Relaxed structures: F-43m InP(110) on Pnnm RuAs2(010)

4 cells of InP(110) on 6 of RuAs2(010), with [001] along [001]; the film is strained by +1.7% and −2.2% in the plane and −0.1% along its normal. The learned potential PET-MAD placed the film on the substrate, for up to three pairs of terminations. DFT then relaxed up to 6 Å on each side of the interface, with the rest of the substrate held and the rest of the film rigid, and the same atoms of each slab alone.

The interface (96 As, 44 In, 44 P and 48 Ru atoms), relaxed in r2SCAN+rVV10:
232
Lattice="5.9833 0 0 0 16.2823 0 0 0 60.48" pbc="T T F"
As 0.002 4.524 7.144
As 2.994 4.524 7.144
As 0.002 9.951 7.144
As 2.994 9.951 7.144
As 0.002 15.379 7.144
As 2.994 15.379 7.144
Ru 1.497 2.789 8.088
Ru 4.488 2.789 8.088
Ru 1.497 8.216 8.088
Ru 4.488 8.216 8.088
Ru 1.497 13.643 8.088
Ru 4.488 13.643 8.088
As 0.007 0.959 8.801
As 2.999 0.959 8.801
As 0.007 6.386 8.801
As 2.999 6.386 8.801
As 0.007 11.814 8.801
As 2.999 11.814 8.801
As 1.502 3.649 10.269
As 4.494 3.649 10.269
As 1.502 9.077 10.269
As 4.494 9.077 10.269
As 1.502 14.504 10.269
As 4.494 14.504 10.269
Ru 0.006 0.01 11.083
Ru 2.998 0.01 11.083
Ru 0.006 5.437 11.083
Ru 2.998 5.437 11.083
Ru 0.006 10.864 11.083
Ru 2.998 10.864 11.083
As 1.502 1.773 11.912
As 4.494 1.773 11.912
As 1.502 7.2 11.912
As 4.494 7.2 11.912
As 1.502 12.628 11.912
As 4.494 12.628 11.912
As 0 4.502 13.342
As 2.992 4.502 13.342
As 0 9.93 13.342
As 2.992 9.93 13.342
As 0 15.357 13.342
As 2.992 15.357 13.342
Ru 1.496 2.714 14.169
Ru 4.487 2.714 14.169
Ru 1.496 8.141 14.169
Ru 4.487 8.141 14.169
Ru 1.496 13.569 14.169
Ru 4.487 13.569 14.169
As 0 0.925 14.996
As 2.992 0.925 14.996
As 0 6.353 14.996
As 2.992 6.353 14.996
As 0 11.78 14.996
As 2.992 11.78 14.996
As 1.496 3.639 16.438
As 4.487 3.639 16.438
As 1.496 9.066 16.438
As 4.487 9.066 16.438
As 1.496 14.494 16.438
As 4.487 14.494 16.438
Ru 0 0 17.265
Ru 2.992 0 17.265
Ru 0 5.427 17.265
Ru 2.992 5.427 17.265
Ru 0 10.855 17.265
Ru 2.992 10.855 17.265
As 1.496 1.789 18.092
As 4.487 1.789 18.092
As 1.496 7.216 18.092
As 4.487 7.216 18.092
As 1.496 12.643 18.092
As 4.487 12.643 18.092
As 0 4.502 19.535
As 2.992 4.502 19.535
As 0 9.93 19.535
As 2.992 9.93 19.535
As 0 15.357 19.535
As 2.992 15.357 19.535
Ru 1.496 2.714 20.361
Ru 4.487 2.714 20.361
Ru 1.496 8.141 20.361
Ru 4.487 8.141 20.361
Ru 1.496 13.569 20.361
Ru 4.487 13.569 20.361
As 0 0.925 21.188
As 2.992 0.925 21.188
As 0 6.353 21.188
As 2.992 6.353 21.188
As 0 11.78 21.188
As 2.992 11.78 21.188
As 1.496 3.639 22.631
As 4.487 3.639 22.631
As 1.496 9.066 22.631
As 4.487 9.066 22.631
As 1.496 14.494 22.631
As 4.487 14.494 22.631
Ru 0 0 23.458
Ru 2.992 0 23.458
Ru 0 5.427 23.458
Ru 2.992 5.427 23.458
Ru 0 10.855 23.458
Ru 2.992 10.855 23.458
As 1.496 1.789 24.285
As 4.487 1.789 24.285
As 1.496 7.216 24.285
As 4.487 7.216 24.285
As 1.496 12.643 24.285
As 4.487 12.643 24.285
As 3.009 4.484 25.709
As 5.967 4.479 25.728
As 0 9.905 25.706
As 2.968 9.936 25.724
As 0 15.347 25.709
As 2.973 15.355 25.714
Ru 4.463 8.176 26.538
Ru 1.485 13.575 26.524
Ru 4.473 13.59 26.532
Ru 1.502 2.733 26.568
Ru 4.484 2.687 26.567
Ru 1.49 8.132 26.583
As 3.012 6.356 27.34
As 5.963 11.785 27.322
As 0.01 0.927 27.369
As 2.977 0.92 27.392
As 5.96 6.364 27.372
As 2.957 11.811 27.37
As 4.492 3.624 28.839
As 1.533 3.819 28.798
As 4.41 9.189 28.76
As 1.454 14.504 28.763
As 4.468 14.615 28.753
As 1.488 9.137 28.858
Ru 5.941 10.914 29.499
Ru 2.888 0.021 29.612
Ru 0.077 0.07 29.555
Ru 3.183 5.516 29.564
Ru 5.873 5.508 29.568
Ru 2.848 11.025 29.628
As 1.504 1.906 30.323
As 4.489 12.727 30.268
As 1.521 7.113 30.389
As 4.537 7.398 30.396
As 4.536 1.731 30.454
As 1.308 12.759 30.476
In 3.51 4.865 32.169
P 2.472 10.9 32.248
P 2.313 15.252 32.152
P 1.891 2.841 32.466
In 3.777 8.793 32.63
P 2.005 6.984 32.667
In 3.691 13.16 32.717
In 3.6 1.013 32.882
In 0.852 10.995 34.261
In 0.853 15.179 34.288
P 4.899 4.949 34.401
P 5.388 13.1 34.539
In 0.491 3.003 34.577
In 0.468 6.931 34.642
P 5.205 9.08 34.649
P 5.243 0.839 34.716
P 2.151 11.136 36.51
In 3.761 13.118 36.541
P 2.166 15.11 36.522
P 2.125 2.944 36.551
In 3.631 4.97 36.601
P 2.14 7.009 36.575
In 3.614 9.099 36.624
In 3.613 0.873 36.655
P 5.159 0.909 38.65
In 0.692 2.944 38.651
P 5.159 4.98 38.65
In 0.692 7.014 38.651
P 5.159 9.05 38.65
In 0.692 11.085 38.651
P 5.159 13.121 38.65
In 0.692 15.155 38.651
In 3.683 0.909 40.73
P 2.167 2.945 40.729
In 3.683 4.979 40.73
P 2.167 7.015 40.729
In 3.683 9.05 40.73
P 2.167 11.086 40.729
In 3.683 13.12 40.73
P 2.167 15.156 40.729
P 5.159 0.909 42.809
In 0.692 2.944 42.809
P 5.159 4.98 42.809
In 0.692 7.014 42.809
P 5.159 9.05 42.809
In 0.692 11.085 42.809
P 5.159 13.121 42.809
In 0.692 15.155 42.809
In 3.683 0.909 44.888
P 2.167 2.945 44.888
In 3.683 4.979 44.888
P 2.167 7.015 44.888
In 3.683 9.05 44.888
P 2.167 11.086 44.888
In 3.683 13.12 44.888
P 2.167 15.156 44.888
P 5.159 0.909 46.967
In 0.692 2.944 46.967
P 5.159 4.98 46.967
In 0.692 7.014 46.967
P 5.159 9.05 46.967
In 0.692 11.085 46.967
P 5.159 13.121 46.967
In 0.692 15.155 46.967
In 3.661 0.913 49.007
In 3.661 4.983 49.007
In 3.661 9.054 49.007
In 3.661 13.124 49.007
P 2.136 2.947 49.07
P 2.136 7.018 49.07
P 2.136 11.089 49.07
P 2.136 15.159 49.07
P 5.152 0.912 51.097
P 5.152 4.983 51.097
P 5.152 9.053 51.097
P 5.152 13.124 51.097
In 0.679 2.947 51.204
In 0.679 7.018 51.204
In 0.679 11.088 51.204
In 0.679 15.159 51.204
In 3.263 0.914 52.742
In 3.263 4.985 52.742
In 3.263 9.056 52.742
In 3.263 13.126 52.742
P 1.995 2.948 53.416
P 1.995 7.019 53.416
P 1.995 11.09 53.416
P 1.995 15.16 53.416

The strained slab of F-43m InP(110) alone (44 In and 44 P atoms), relaxed in r2SCAN+rVV10:
88
Lattice="5.9833 0 0 0 16.2823 0 0 0 34.56" pbc="T T F"
P 1.863 3.237 6.66
P 1.863 7.308 6.661
P 1.863 11.378 6.66
P 1.863 15.449 6.66
In 3.136 1.202 7.341
In 3.136 5.272 7.341
In 3.136 9.343 7.341
In 3.136 13.413 7.34
In 0.567 3.236 8.873
In 0.567 7.307 8.873
In 0.568 11.377 8.872
In 0.568 15.448 8.873
P 5.033 1.2 8.989
P 5.033 5.271 8.99
P 5.033 9.342 8.989
P 5.033 13.412 8.989
P 2.012 3.236 11.018
P 2.012 7.306 11.018
P 2.012 11.377 11.018
P 2.012 15.447 11.018
In 3.539 1.2 11.074
In 3.539 5.271 11.075
In 3.539 9.342 11.074
In 3.539 13.412 11.074
P 5.035 1.199 13.122
In 0.568 3.233 13.123
P 5.035 5.27 13.122
In 0.568 7.304 13.123
P 5.035 9.34 13.122
In 0.568 11.375 13.123
P 5.035 13.411 13.122
In 0.568 15.445 13.123
In 3.56 1.198 15.202
P 2.043 3.234 15.201
In 3.56 5.269 15.202
P 2.043 7.305 15.201
In 3.56 9.339 15.202
P 2.043 11.376 15.201
In 3.56 13.41 15.202
P 2.043 15.446 15.201
P 5.035 1.199 17.28
In 0.568 3.233 17.281
P 5.035 5.27 17.28
In 0.568 7.304 17.281
P 5.035 9.34 17.28
In 0.568 11.375 17.281
P 5.035 13.411 17.28
In 0.568 15.445 17.281
In 3.56 1.198 19.36
P 2.043 3.234 19.359
In 3.56 5.269 19.36
P 2.043 7.305 19.359
In 3.56 9.339 19.36
P 2.043 11.376 19.359
In 3.56 13.41 19.36
P 2.043 15.446 19.359
P 5.035 1.199 21.439
In 0.568 3.233 21.439
P 5.035 5.27 21.439
In 0.568 7.304 21.439
P 5.035 9.34 21.439
In 0.568 11.375 21.439
P 5.035 13.411 21.439
In 0.568 15.445 21.439
In 3.537 1.202 23.479
P 2.012 3.237 23.542
In 3.537 5.273 23.479
P 2.012 7.308 23.542
In 3.537 9.344 23.479
P 2.012 11.378 23.542
In 3.537 13.414 23.479
P 2.012 15.449 23.542
P 5.029 1.202 25.569
P 5.029 5.272 25.569
P 5.029 9.343 25.569
P 5.029 13.414 25.569
In 0.555 3.237 25.675
In 0.555 7.308 25.675
In 0.555 11.378 25.675
In 0.555 15.449 25.675
In 3.139 1.204 27.214
In 3.139 5.275 27.214
In 3.139 9.345 27.214
In 3.139 13.416 27.214
P 1.872 3.238 27.888
P 1.872 7.309 27.888
P 1.872 11.379 27.888
P 1.872 15.45 27.888
